Relaxed structures from a DFT study of CCHCH2CCCH2CH2CO adsorbed on Ir(211)

They can include metastable forms and reference structures, such as a clean host or a free molecule. Learned potentials proposed many of the starting structures, and made any amorphous part.

A slab (C8H7Ir72O), relaxed in rev-vdW-DF2 with the first 36 atoms held:
88
Lattice="10.5678 0 0 -2.1136 10.3543 0 0 0 25" pbc="T T F"
Ir 9.511 0.863 6
Ir 7.397 2.589 6
Ir 5.284 4.314 6
Ir 3.17 6.04 6
Ir 1.057 7.766 6
Ir -1.057 9.492 6
Ir 3.523 0 6.788
Ir 1.409 1.726 6.788
Ir -0.705 3.451 6.788
Ir 7.75 5.177 6.788
Ir 5.636 6.903 6.788
Ir 3.523 8.629 6.788
Ir 5.988 0.863 7.575
Ir 3.875 2.589 7.575
Ir 1.761 4.314 7.575
Ir -0.352 6.04 7.575
Ir 8.102 7.766 7.575
Ir 5.988 9.492 7.575
Ir 0 0 8.363
Ir 8.454 1.726 8.363
Ir 6.341 3.451 8.363
Ir 4.227 5.177 8.363
Ir 2.114 6.903 8.363
Ir 0 8.629 8.363
Ir 2.466 0.863 9.151
Ir 0.352 2.589 9.151
Ir 8.806 4.314 9.151
Ir 6.693 6.04 9.151
Ir 4.579 7.766 9.151
Ir 2.466 9.492 9.151
Ir 7.045 0 9.938
Ir 4.932 1.726 9.938
Ir 2.818 3.451 9.938
Ir 0.705 5.177 9.938
Ir -1.409 6.903 9.938
Ir 7.045 8.629 9.938
Ir 9.497 0.843 10.717
Ir 7.381 2.568 10.723
Ir 5.265 4.295 10.715
Ir 3.151 6.013 10.721
Ir 1.044 7.747 10.717
Ir -1.065 9.477 10.71
Ir 1.397 1.707 11.47
Ir 9.845 3.423 11.472
Ir 7.73 5.154 11.461
Ir 5.62 6.881 11.46
Ir 3.506 8.608 11.465
Ir 1.405 10.343 11.463
Ir 6.007 0.852 12.283
Ir 3.89 2.608 12.267
Ir 1.747 4.342 12.326
Ir -0.34 6.044 12.253
Ir 8.111 7.797 12.251
Ir 5.985 9.5 12.259
Ir 0.015 0.014 13.112
Ir 8.459 1.714 13.137
Ir 6.34 3.45 13.128
Ir 4.232 5.185 13.137
Ir 0.013 8.638 13.126
Ir 2.114 6.907 13.151
Ir 2.479 0.849 13.786
Ir 0.354 2.593 13.798
Ir 8.805 4.277 13.78
Ir 6.676 6.02 13.771
Ir 4.55 7.752 13.773
Ir 2.455 9.457 13.777
Ir 2.794 3.352 14.528
Ir 9.103 6.823 14.487
Ir 6.989 8.52 14.498
Ir 4.899 1.652 14.587
Ir 0.668 5.142 14.591
Ir 5.019 10.343 14.715
C 6.126 1.182 16.034
C -0.896 6.83 16.334
C 7.244 9.243 16.294
C 6.148 10.078 16.404
O 0.115 6.099 16.585
H -1.302 9.632 16.755
C 8.442 9.031 17.185
C 6.587 1.294 17.298
C 8.97 7.59 17.452
C 7.819 0.511 17.614
H 8.125 6.945 17.757
H 8.647 1.184 17.923
H 6.111 1.929 18.051
H 8.225 9.469 18.177
H -0.9 7.634 18.305
H 5.548 10.187 18.478

A slab (C8H7Ir72O), relaxed in rev-vdW-DF2 with the first 36 atoms held:
88
Lattice="10.5678 0 0 -2.1136 10.3543 0 0 0 25" pbc="T T F"
Ir 9.511 0.863 6
Ir 7.397 2.589 6
Ir 5.284 4.314 6
Ir 3.17 6.04 6
Ir 1.057 7.766 6
Ir -1.057 9.492 6
Ir 3.523 0 6.788
Ir 1.409 1.726 6.788
Ir -0.705 3.451 6.788
Ir 7.75 5.177 6.788
Ir 5.636 6.903 6.788
Ir 3.523 8.629 6.788
Ir 5.988 0.863 7.575
Ir 3.875 2.589 7.575
Ir 1.761 4.314 7.575
Ir -0.352 6.04 7.575
Ir 8.102 7.766 7.575
Ir 5.988 9.492 7.575
Ir 0 0 8.363
Ir 8.454 1.726 8.363
Ir 6.341 3.451 8.363
Ir 4.227 5.177 8.363
Ir 2.114 6.903 8.363
Ir 0 8.629 8.363
Ir 2.466 0.863 9.151
Ir 0.352 2.589 9.151
Ir 8.806 4.314 9.151
Ir 6.693 6.04 9.151
Ir 4.579 7.766 9.151
Ir 2.466 9.492 9.151
Ir 7.045 0 9.938
Ir 4.932 1.726 9.938
Ir 2.818 3.451 9.938
Ir 0.705 5.177 9.938
Ir -1.409 6.903 9.938
Ir 7.045 8.629 9.938
Ir 9.503 0.844 10.71
Ir 7.383 2.569 10.72
Ir 5.271 4.298 10.717
Ir 3.157 6.026 10.722
Ir 1.05 7.757 10.71
Ir -1.077 9.474 10.707
Ir 1.404 1.709 11.451
Ir 9.853 3.426 11.475
Ir 7.729 5.154 11.459
Ir 5.615 6.883 11.46
Ir 3.502 8.608 11.459
Ir 1.38 10.338 11.46
Ir 5.962 0.862 12.265
Ir 3.886 2.612 12.262
Ir 1.766 4.317 12.265
Ir -0.346 6.043 12.277
Ir 8.123 7.766 12.285
Ir 5.989 9.517 12.26
Ir 0.002 0.015 13.123
Ir 4.232 5.179 13.148
Ir 2.104 6.892 13.131
Ir 0.004 8.64 13.111
Ir 8.452 1.696 13.192
Ir 6.306 3.461 13.273
Ir 2.452 0.848 13.773
Ir 0.356 2.534 13.817
Ir 8.777 4.413 13.846
Ir 6.659 6.098 13.788
Ir 4.549 7.764 13.783
Ir 2.439 9.468 13.778
Ir 4.816 1.62 14.53
Ir 6.96 8.6 14.504
Ir 4.832 10.252 14.525
Ir 2.807 3.39 14.605
Ir 9.094 6.979 14.556
C 7.651 2.787 14.657
Ir 0.634 5.167 14.654
C 0.214 3.223 15.708
C 8.248 3.464 15.763
C 1.481 3.745 16.104
C 0.426 6.178 16.328
H 7.58 4.1 16.356
C 9.511 2.996 16.503
O -0.504 7.018 16.482
H 9.435 1.914 16.727
H 2.289 6.473 17.238
H 9.56 3.526 17.471
C 1.748 4.363 17.468
C 1.388 5.872 17.457
H 2.802 4.226 17.746
H 1.143 3.841 18.229
H 0.979 6.221 18.418

A slab (C8H7Ir72O), relaxed in rev-vdW-DF2 with the first 36 atoms held:
88
Lattice="10.5678 0 0 -2.1136 10.3543 0 0 0 25" pbc="T T F"
Ir 9.511 0.863 6
Ir 7.397 2.589 6
Ir 5.284 4.314 6
Ir 3.17 6.04 6
Ir 1.057 7.766 6
Ir -1.057 9.492 6
Ir 3.523 0 6.788
Ir 1.409 1.726 6.788
Ir -0.705 3.451 6.788
Ir 7.75 5.177 6.788
Ir 5.636 6.903 6.788
Ir 3.523 8.629 6.788
Ir 5.988 0.863 7.575
Ir 3.875 2.589 7.575
Ir 1.761 4.314 7.575
Ir -0.352 6.04 7.575
Ir 8.102 7.766 7.575
Ir 5.988 9.492 7.575
Ir 0 0 8.363
Ir 8.454 1.726 8.363
Ir 6.341 3.451 8.363
Ir 4.227 5.177 8.363
Ir 2.114 6.903 8.363
Ir 0 8.629 8.363
Ir 2.466 0.863 9.151
Ir 0.352 2.589 9.151
Ir 8.806 4.314 9.151
Ir 6.693 6.04 9.151
Ir 4.579 7.766 9.151
Ir 2.466 9.492 9.151
Ir 7.045 0 9.938
Ir 4.932 1.726 9.938
Ir 2.818 3.451 9.938
Ir 0.705 5.177 9.938
Ir -1.409 6.903 9.938
Ir 7.045 8.629 9.938
Ir 9.497 0.842 10.724
Ir 7.39 2.574 10.71
Ir 5.266 4.295 10.72
Ir 3.154 6.015 10.714
Ir 1.039 7.756 10.712
Ir -1.077 9.477 10.729
Ir 1.391 1.706 11.464
Ir 9.85 3.439 11.458
Ir 7.732 5.162 11.466
Ir 5.616 6.851 11.492
Ir 3.511 8.602 11.451
Ir 1.387 10.337 11.463
Ir 6.006 0.874 12.252
Ir 3.879 2.594 12.255
Ir 1.746 4.337 12.281
Ir -0.359 6.058 12.272
Ir 8.112 7.757 12.276
Ir 6.009 9.491 12.255
Ir 8.454 1.729 13.138
Ir 6.364 3.458 13.122
Ir 2.111 6.926 13.105
Ir -0.006 8.622 13.139
Ir 0 0.008 13.158
Ir 4.248 5.208 13.293
Ir 2.463 0.846 13.796
Ir 0.339 2.579 13.786
Ir 8.807 4.281 13.78
Ir 4.522 7.814 13.76
Ir 2.453 9.502 13.781
Ir 6.704 5.999 13.867
Ir 4.901 1.649 14.501
Ir 2.787 3.376 14.506
Ir 0.696 5.123 14.519
Ir 4.876 10.306 14.498
Ir 6.959 8.583 14.558
Ir -1.373 6.875 14.7
C 4.03 4.784 15.245
C 6.54 6.669 15.779
C 7.72 7.376 16.1
C 4.469 5.211 16.437
C -0.471 6.542 16.426
O 0.568 5.808 16.488
C 5.461 6.301 16.774
H 4.908 7.222 17.051
H 4.028 4.728 17.319
C 8.247 7.841 17.436
H 8.514 8.906 17.36
H 5.983 5.995 17.702
C -1.073 7.006 17.734
H 7.49 7.743 18.231
H 9.238 6.088 18.294
H -0.311 7.537 18.328

A slab (C8H7Ir72O), relaxed in rev-vdW-DF2 with the first 36 atoms held:
88
Lattice="10.5678 0 0 -2.1136 10.3543 0 0 0 25" pbc="T T F"
Ir 9.511 0.863 6
Ir 7.397 2.589 6
Ir 5.284 4.314 6
Ir 3.17 6.04 6
Ir 1.057 7.766 6
Ir -1.057 9.492 6
Ir 3.523 0 6.788
Ir 1.409 1.726 6.788
Ir -0.705 3.451 6.788
Ir 7.75 5.177 6.788
Ir 5.636 6.903 6.788
Ir 3.523 8.629 6.788
Ir 5.988 0.863 7.575
Ir 3.875 2.589 7.575
Ir 1.761 4.314 7.575
Ir -0.352 6.04 7.575
Ir 8.102 7.766 7.575
Ir 5.988 9.492 7.575
Ir 0 0 8.363
Ir 8.454 1.726 8.363
Ir 6.341 3.451 8.363
Ir 4.227 5.177 8.363
Ir 2.114 6.903 8.363
Ir 0 8.629 8.363
Ir 2.466 0.863 9.151
Ir 0.352 2.589 9.151
Ir 8.806 4.314 9.151
Ir 6.693 6.04 9.151
Ir 4.579 7.766 9.151
Ir 2.466 9.492 9.151
Ir 7.045 0 9.938
Ir 4.932 1.726 9.938
Ir 2.818 3.451 9.938
Ir 0.705 5.177 9.938
Ir -1.409 6.903 9.938
Ir 7.045 8.629 9.938
Ir 9.512 0.835 10.692
Ir 7.387 2.571 10.7
Ir 5.266 4.302 10.718
Ir 3.156 6.026 10.726
Ir 1.048 7.75 10.717
Ir -1.073 9.47 10.709
Ir 1.413 1.704 11.45
Ir 9.848 3.428 11.478
Ir 7.722 5.147 11.47
Ir 5.617 6.885 11.47
Ir 3.502 8.608 11.468
Ir 1.381 10.337 11.467
Ir 5.959 0.867 12.232
Ir 3.866 2.614 12.271
Ir 1.764 4.322 12.271
Ir -0.355 6.035 12.283
Ir 8.129 7.767 12.294
Ir 5.981 9.499 12.258
Ir 0.005 0.004 13.115
Ir 8.457 1.734 13.096
Ir 4.231 5.171 13.142
Ir 0.013 8.64 13.116
Ir 6.328 3.437 13.2
Ir 2.11 6.899 13.152
Ir 2.476 0.856 13.784
Ir 0.328 2.517 13.781
Ir 8.733 4.342 13.838
Ir 6.665 6.083 13.794
Ir 4.55 7.782 13.791
Ir 2.475 9.493 13.798
Ir 7.026 0.058 14.532
Ir 4.868 1.679 14.53
Ir 6.959 8.607 14.505
Ir 2.751 3.381 14.616
Ir 9.076 6.938 14.559
Ir 0.606 5.149 14.663
C 7.316 2.224 14.753
C 8.087 3.206 15.586
C 0.102 3.144 15.666
C 1.353 3.684 16.095
H 7.426 3.854 16.18
C 0.389 6.142 16.344
C 9.37 2.835 16.391
O -0.529 6.995 16.489
H 9.373 1.751 16.622
H 2.25 6.337 17.292
H 9.332 3.374 17.355
C 1.589 4.259 17.486
C 1.313 5.785 17.488
H 2.618 4.058 17.812
H 0.916 3.759 18.203
H 0.904 6.143 18.446

A slab (C8H7Ir72O), relaxed in rev-vdW-DF2 with the first 36 atoms held:
88
Lattice="10.5678 0 0 -2.1136 10.3543 0 0 0 25" pbc="T T F"
Ir 9.511 0.863 6
Ir 7.397 2.589 6
Ir 5.284 4.314 6
Ir 3.17 6.04 6
Ir 1.057 7.766 6
Ir -1.057 9.492 6
Ir 3.523 0 6.788
Ir 1.409 1.726 6.788
Ir -0.705 3.451 6.788
Ir 7.75 5.177 6.788
Ir 5.636 6.903 6.788
Ir 3.523 8.629 6.788
Ir 5.988 0.863 7.575
Ir 3.875 2.589 7.575
Ir 1.761 4.314 7.575
Ir -0.352 6.04 7.575
Ir 8.102 7.766 7.575
Ir 5.988 9.492 7.575
Ir 0 0 8.363
Ir 8.454 1.726 8.363
Ir 6.341 3.451 8.363
Ir 4.227 5.177 8.363
Ir 2.114 6.903 8.363
Ir 0 8.629 8.363
Ir 2.466 0.863 9.151
Ir 0.352 2.589 9.151
Ir 8.806 4.314 9.151
Ir 6.693 6.04 9.151
Ir 4.579 7.766 9.151
Ir 2.466 9.492 9.151
Ir 7.045 0 9.938
Ir 4.932 1.726 9.938
Ir 2.818 3.451 9.938
Ir 0.705 5.177 9.938
Ir -1.409 6.903 9.938
Ir 7.045 8.629 9.938
Ir 9.496 0.838 10.708
Ir 7.396 2.578 10.705
Ir 5.273 4.3 10.706
Ir 3.153 6.022 10.708
Ir 1.045 7.75 10.737
Ir -1.069 9.476 10.719
Ir 5.621 6.882 11.45
Ir 1.396 1.702 11.47
Ir 9.855 3.423 11.461
Ir 7.736 5.15 11.451
Ir 3.488 8.6 11.481
Ir 1.388 10.344 11.455
Ir 5.991 0.872 12.25
Ir 6.005 9.491 12.246
Ir 3.857 2.597 12.265
Ir 1.761 4.323 12.257
Ir -0.356 6.039 12.267
Ir 8.141 7.752 12.307
Ir 10.543 0.007 13.113
Ir 6.32 3.435 13.117
Ir 4.255 5.181 13.092
Ir 8.464 1.738 13.153
Ir 2.174 6.886 13.243
Ir -0.019 8.569 13.16
Ir 8.738 4.267 13.745
Ir 0.352 2.536 13.775
Ir 6.67 6.015 13.765
Ir 4.632 7.773 13.782
Ir 2.44 0.854 13.905
Ir 2.563 9.522 13.852
Ir 4.921 1.744 14.507
Ir 6.995 8.578 14.508
Ir 4.953 10.332 14.508
Ir 2.805 3.461 14.563
Ir 0.529 5.109 14.643
Ir 9.017 6.8 14.579
C 0.71 9.416 14.811
C 2.154 6.446 15.243
C 2.39 5.101 15.727
C 1.667 8.992 15.785
C 2.007 7.585 16.25
C -0.158 5.412 16.452
O -1.148 6.175 16.628
H 1.897 9.739 16.555
H 2.987 7.671 16.76
H 1.288 7.314 17.046
C 2.186 4.816 17.219
H 2.574 3.814 17.455
C 0.673 4.895 17.608
H 0.294 3.881 17.819
H 2.771 5.53 17.823
H 0.495 5.505 18.508
